Relaxed surfaces of Li2CdSiSe4 (I-42m)

Miller indices refer to the conventional cell with roughly a = 5.7 Å, c = 11.4 Å. A slab's termination, or an adsorbate's site, needn't be the most stable one. Unless it was free, the lattice is the bulk crystal's, which may come from another functional.

A (001) slab (3 Cd, 6 Li, 12 Se and 3 Si atoms), relaxed in r2SCAN+rVV10:
24
Lattice="5.7263 0 0 0 5.7263 0 0 0 31.5787" pbc="T T F"
Li 0 2.863 7.899
Se 1.763 1.452 8.626
Se 3.963 4.274 8.626
Si 2.863 2.863 10.047
Cd 0 0 10.073
Se 4.153 1.63 11.478
Se 1.574 4.096 11.478
Li 2.863 0 12.892
Li 0 2.863 12.959
Se 1.27 1.257 14.374
Se 4.456 4.469 14.374
Si 0 0 15.789
Cd 2.863 2.863 15.789
Se 4.456 1.257 17.204
Se 1.27 4.469 17.204
Li 0 2.863 18.62
Li 2.863 0 18.686
Se 1.574 1.63 20.101
Se 4.153 4.096 20.101
Cd 0 0 21.505
Si 2.863 2.863 21.532
Se 3.963 1.452 22.953
Se 1.763 4.274 22.953
Li 0 2.863 23.68

A (103) slab (4 Cd, 8 Li, 16 Se and 4 Si atoms), relaxed in r2SCAN+rVV10 with the first 14 atoms held:
32
Lattice="5.7263 0 0 -2.8631 10.3269 0 0 0 28.1797" pbc="T T F"
Se 4.463 2.917 11.453
Li 2.863 4.774 11.958
Se -1.6 6.91 12.277
Si 2.863 8.747 12.753
Se 1.264 0.256 13.229
Li 0 2.392 13.548
Se 1.6 4.249 14.053
Cd 0 6.365 14.343
Se 1.6 8.481 14.632
Li 2.863 0.011 15.137
Se 4.127 2.147 15.456
Si 2.863 3.984 15.932
Se -1.6 5.82 16.408
Li 2.863 7.956 16.727
Se 4.792 3.05 7.618
Li 2.529 3.502 8.29
Li 4.877 0.654 8.624
Se 1.484 1.315 9.199
Si 0.083 3.145 9.605
Se 1.334 5.005 9.906
Li 0.151 7.081 10.528
Se 1.705 9.036 10.786
Cd 2.941 0.747 11.294
Se -1.355 9.86 17.258
Cd 0.011 1.765 17.518
Se 1.771 3.685 17.908
Li 0.149 5.561 18.18
Se 1.335 7.749 18.632
Si 0.001 9.549 19.058
Se 4.076 1.139 19.544
Cd 2.693 9.455 20.23
Se -0.781 9.011 21.124

A (112) slab (4 Cd, 8 Li, 16 Se and 4 Si atoms), relaxed in r2SCAN+rVV10 with the first 12 atoms held:
32
Lattice="7.0186 0 0 0 8.0982 0 0 0 27.3948" pbc="T T F"
Cd 2.347 0 12.774
Li 5.856 2.025 12.774
Si 2.347 4.049 12.774
Li 5.856 6.074 12.774
Se 0.16 4.049 13.416
Se 3.503 2.262 13.59
Se 3.503 5.836 13.59
Se 6.904 0 13.805
Si 0.011 0 16.081
Li 3.52 2.025 16.081
Cd 0.011 4.049 16.081
Li 3.52 6.074 16.081
Se 4.709 0 7.154
Si 4.772 0 9.273
Li 1.326 1.913 9.405
Li 1.326 6.185 9.405
Cd 4.833 4.049 10.076
Se 2.636 0 10.172
Se 6.004 1.762 10.273
Se 6.004 6.336 10.273
Se 2.247 4.049 10.475
Se 4.829 0 16.655
Se 1.155 1.774 16.948
Se 1.155 6.324 16.948
Se 4.571 4.049 17.105
Cd 5.116 0 19.251
Li 0.865 2.346 19.381
Si 4.509 4.049 19.41
Li 0.865 5.752 19.381
Se 2.415 4.049 20.171
Se 5.601 2.262 20.403
Se 5.601 5.836 20.403

A (101) slab (6 Cd, 12 Li, 24 Se and 6 Si atoms), relaxed in r2SCAN+rVV10:
48
Lattice="5.7263 0 0 0 12.8162 0 0 0 29.7488" pbc="T T F"
Se 1.892 10.865 7.83
Se 4.747 4.262 7.869
Li 2.407 4.708 8.27
Cd 0.131 12.482 8.505
Li 0.264 8.952 8.552
Se 1.313 6.842 9.104
Se 3.811 0.81 9.268
Si 5.683 5.089 9.682
Si 2.911 11.566 9.784
Se 1.376 3.325 10.231
Se 4.232 9.77 10.225
Li 2.868 7.626 10.858
Li 5.614 1.552 11.057
Se 1.442 12.22 11.416
Se 4.479 5.845 11.5
Cd 2.856 3.921 12.296
Cd 5.721 10.177 12.422
Se 1.655 8.246 13.028
Se 4.409 1.9 13.185
Li 2.751 0.047 13.543
Li 0.028 6.384 13.552
Se 4.055 10.848 14.345
Se 1.284 4.389 14.425
Si 2.854 8.958 14.836
Si 5.717 2.591 14.913
Se 4.147 7.159 15.323
Se 1.192 0.701 15.403
Li 2.892 5.164 16.196
Li 5.615 11.501 16.206
Se 1.546 9.649 16.563
Se 4.518 3.303 16.721
Cd 2.858 1.372 17.326
Cd 5.719 7.628 17.452
Se 1.616 5.704 18.249
Se 4.305 12.145 18.333
Li 2.751 9.997 18.691
Li 0.004 3.922 18.891
Se 1.369 1.779 19.524
Se 4.239 8.224 19.518
Si 0.048 12.799 19.965
Si 2.82 6.46 20.067
Se 0.948 10.738 20.481
Se 4.176 4.707 20.644
Li 3.127 2.597 21.197
Cd 2.995 11.883 21.244
Li 5.27 6.841 21.479
Se 4.755 0.684 21.918
Se 1.883 7.286 21.88

A (211) slab (5 Cd, 10 Li, 20 Se and 5 Si atoms), relaxed in r2SCAN+rVV10 with the first 14 atoms held:
40
Lattice="7.0186 0 0 0.0108 10.7164 0 0 0 26.4946" pbc="T T F"
Cd 2.347 6.124 11.182
Se 3.526 1.631 11.278
Li 1.173 2.297 11.807
Se 2.198 8.591 12.189
Si 0.011 9.187 12.432
Se 1.191 4.514 12.968
Li 5.856 5.359 13.056
Se 0.125 0.578 13.292
Cd 4.683 1.532 13.681
Se 5.873 7.755 13.777
Li 3.52 8.422 14.306
Se 4.534 3.999 14.688
Si 2.347 4.594 14.931
Se 3.537 10.638 15.467
Se 4.413 7.099 6.948
Se 3.73 2.84 7.824
Si 2.654 7.773 7.924
Se 2.446 9.983 8.047
Li 1.557 3.892 8.144
Se 1.145 6.344 8.753
Li 5.694 6.856 9.127
Cd 0.262 0.092 9.22
Se 6.908 2.599 9.656
Si 4.608 3.048 9.802
Se 5.849 9.064 10.477
Li 3.498 10.023 10.461
Se 4.778 5.163 10.763
Li 1.068 0.53 15.569
Se 2.406 6.658 15.823
Se 1.014 3.132 16.122
Cd 6.848 7.346 16.251
Li 5.776 3.961 17.02
Se 6.989 9.861 17.297
Cd 2.911 2.359 17.496
Si 4.81 10.496 17.456
Li 3.728 6.93 17.926
Se 5.959 6.009 18.258
Se 5.106 1.863 18.454
Se 3.618 9.268 18.863
Li 5.962 8.305 19.128

A (101) slab (6 Cd, 12 Li, 24 Se and 6 Si atoms), relaxed in r2SCAN+rVV10 with the first 22 atoms held:
48
Lattice="7.0186 0 0 -2.3467 10.4563 0 0 0 29.7488" pbc="T T F"
Se 1.156 4.003 11.514
Se 3.492 9.231 11.514
Cd 4.683 1.044 12.313
Cd 0 6.272 12.313
Se 2.221 0.391 13.112
Se 4.557 5.62 13.112
Li 1.173 2.612 13.594
Li 3.509 7.84 13.594
Se 5.839 2.279 14.376
Se 1.156 7.507 14.376
Si 4.683 4.18 14.874
Si 0 9.408 14.874
Se 2.496 3.773 15.372
Se 4.832 9.001 15.372
Li 5.856 0.519 16.155
Li 1.173 5.748 16.155
Se 5.839 5.047 16.637
Se 1.156 10.275 16.637
Cd 2.347 2.087 17.436
Cd 4.683 7.316 17.436
Se -0.115 1.435 18.234
Se 2.221 6.663 18.234
Se 0.094 4.247 7.758
Se 2.112 9.479 7.828
Li 3.651 1.454 8.272
Li -1.061 6.276 8.605
Cd 6.487 0.125 8.673
Se 3.486 6.37 9.127
Se 1.489 1.281 9.468
Si 0.136 3.205 9.658
Si 2.353 8.155 9.751
Se 4.965 2.559 10.143
Se 0.13 7.84 10.203
Li 3.542 4.655 10.938
Li -1.066 9.789 11.137
Li 0.963 8.87 18.679
Li 5.928 3.68 18.779
Se 3.529 3.253 19.469
Se -1.407 8.553 19.603
Si 2.278 5.097 19.969
Si 6.947 0.168 20.109
Se 2.281 10.309 20.38
Se 0.227 4.643 20.645
Li -1.25 6.508 21.09
Cd 2.961 8.08 21.19
Li 2.929 1.631 21.297
Se 3.45 5.767 21.875
Se 0.745 0.787 22.021

A (114) slab (5 Cd, 10 Li, 20 Se and 5 Si atoms), relaxed in r2SCAN+rVV10 with the first 16 atoms held:
40
Lattice="8.0982 0 0 4.0491 9.922 0 0 0 27.0957" pbc="T T F"
Se 8.098 7.653 11.594
Si 4.049 0.008 11.717
Cd 8.098 0.008 11.717
Se 4.049 7.265 11.869
Se 2.262 0.826 12.873
Se 5.836 0.826 12.873
Li 2.025 3.316 12.887
Li 6.074 3.316 12.887
Se 4.049 4.349 13.934
Si 4.049 6.625 14.057
Cd 8.098 6.625 14.057
Se 8.098 3.961 14.209
Li 2.025 0.011 15.227
Li 6.074 0.011 15.227
Se 5.836 7.443 15.212
Se 10.36 7.443 15.212
Se 8.933 3.551 7.207
Li 1.915 1.309 7.999
Si 8.302 3.145 9.249
Se 7.956 0.899 9.307
Se 4.084 0.517 9.498
Cd 4.166 3.056 9.952
Se 6.461 4.193 10.334
Se 1.868 4.114 10.62
Li 6.112 6.617 10.626
Li 10.089 6.579 10.615
Se 8.083 1.051 16.228
Cd 4.203 3.196 16.341
Si 8.142 3.315 16.391
Se 4 0.545 16.529
Li 6.41 6.498 17.485
Li 9.898 6.503 17.462
Se 1.911 4.004 17.583
Se 6.401 3.994 17.669
Si 7.839 9.738 18.722
Cd 7.537 0.859 18.8
Se 8.171 7.535 18.837
Li 2.915 2.488 19.488
Se 1.812 0.297 19.857
Se 5.235 1.055 19.992

A (111) slab (6 Cd, 12 Li, 24 Se and 6 Si atoms), relaxed in r2SCAN+rVV10 with the first 18 atoms held:
48
Lattice="8.0982 0 0 -4.0491 12.1598 0 0 0 27.2949" pbc="T T F"
Se -2.262 12.146 11.727
Se 2.262 12.146 11.727
Li -2.025 7.434 12.21
Li 2.025 7.434 12.21
Se 4.049 8.882 12.469
Se 0 8.723 12.917
Cd 0 4.057 13.164
Si 4.049 4.057 13.164
Se 2.262 5.392 13.636
Se 5.836 5.392 13.636
Li 2.025 0.68 14.119
Li 6.074 0.68 14.119
Se 4.049 2.128 14.378
Se 0 1.969 14.826
Si 0 9.463 15.073
Cd 4.049 9.463 15.073
Se -1.787 10.798 15.545
Se 1.787 10.798 15.545
Se 0.055 4.62 7.188
Li 2.531 8.668 8.445
Se 4.162 10.386 8.986
Si -0.015 5.387 9.168
Se -1.669 6.941 9.713
Se 1.824 6.781 9.813
Cd 4.197 5.718 9.897
Li 1.915 2.103 10.29
Li 6.185 2.103 10.327
Se 0.001 3.557 10.626
Se 4.052 3.312 10.992
Si 4.053 10.739 11.131
Cd -0.004 10.972 11.72
Li 6.064 5.996 16.133
Li 2.053 6.058 16.069
Se -0.006 7.497 16.214
Cd 4.157 3.269 16.734
Se 4.058 7.386 16.692
Si -0.038 2.57 17.03
Se 1.779 3.971 17.526
Se 6.394 3.997 17.728
Li 2.415 11.136 18.007
Li -2.349 11.249 17.95
Se 0.011 0.81 18.395
Cd -0.072 8.501 18.633
Si 4.062 7.902 18.952
Se 2.229 9.187 19.61
Se -2.317 9.353 19.56
Li 2.211 4.912 19.773
Se 4.311 6.024 20.061

A (111) slab (9 Cd, 18 Li, 36 Se and 9 Si atoms), relaxed in r2SCAN+rVV10 with the first 16 atoms held:
72
Lattice="8.0982 0 0 -4.0491 12.1598 0 0 0 33.0219" pbc="T T F"
Se 0 1.969 14.826
Si 0 9.463 15.073
Cd 4.049 9.463 15.073
Se -1.787 10.798 15.545
Se 1.787 10.798 15.545
Li -2.025 6.086 16.028
Li 2.025 6.086 16.028
Se 0 7.533 16.287
Se 4.049 7.375 16.735
Si 0 2.709 16.982
Cd 4.049 2.709 16.982
Se 1.787 4.044 17.454
Se 6.311 4.044 17.454
Li -2.025 11.492 17.937
Li 2.025 11.492 17.937
Se 0 0.779 18.196
Se 0.994 4.059 7.614
Li 2.432 8.685 8.56
Se 4.245 10.228 8.951
Si 0.241 5.169 9.339
Se -1.568 6.657 9.273
Li 1.749 2.483 9.575
Cd 4.232 5.602 9.813
Se 1.877 6.767 9.961
Li 6.11 2.165 10.396
Se -0.042 3.517 10.901
Se 3.945 3.283 11.01
Si 4.106 10.788 11.061
Se 1.759 0.175 11.488
Se 2.244 12.128 11.58
Li -1.922 7.429 11.783
Cd -0.106 11.008 11.778
Li 2.178 7.53 12.296
Se 4.211 8.958 12.45
Se 0.034 8.682 12.931
Si 4.023 4.063 13.17
Cd -0.057 4.185 13.397
Se 5.748 5.521 13.562
Se 2.27 5.429 13.675
Li 2.003 0.702 13.993
Li 6.104 0.672 14.025
Se 4.067 2.13 14.379
Se 4.056 0.631 18.616
Cd -0.024 8.08 18.908
Si 4.042 8.124 18.873
Se -2.274 9.437 19.422
Se 2.244 9.429 19.376
Li 1.988 4.708 19.875
Li 6.077 4.676 19.887
Se 4.039 6.171 20.065
Se -0.025 5.998 20.561
Cd -0.014 1.284 20.809
Si 4.046 1.326 20.781
Se 2.262 2.653 21.293
Se 5.818 2.648 21.365
Li 2.031 10.069 21.811
Li -2.037 10.003 21.92
Se -0.02 11.508 21.909
Cd 4.153 7.274 22.429
Se 4.044 11.378 22.434
Si -0.046 6.593 22.773
Se 1.777 7.982 23.258
Se -1.726 7.99 23.487
Li 1.712 3.094 23.688
Li 6.471 2.969 23.813
Se 0.023 4.817 24.117
Cd 3.969 0.342 24.332
Si 4.057 11.898 24.695
Se 1.728 1.193 25.288
Se 6.258 0.99 25.371
Li 2.214 8.925 25.506
Se 4.325 10.017 25.796
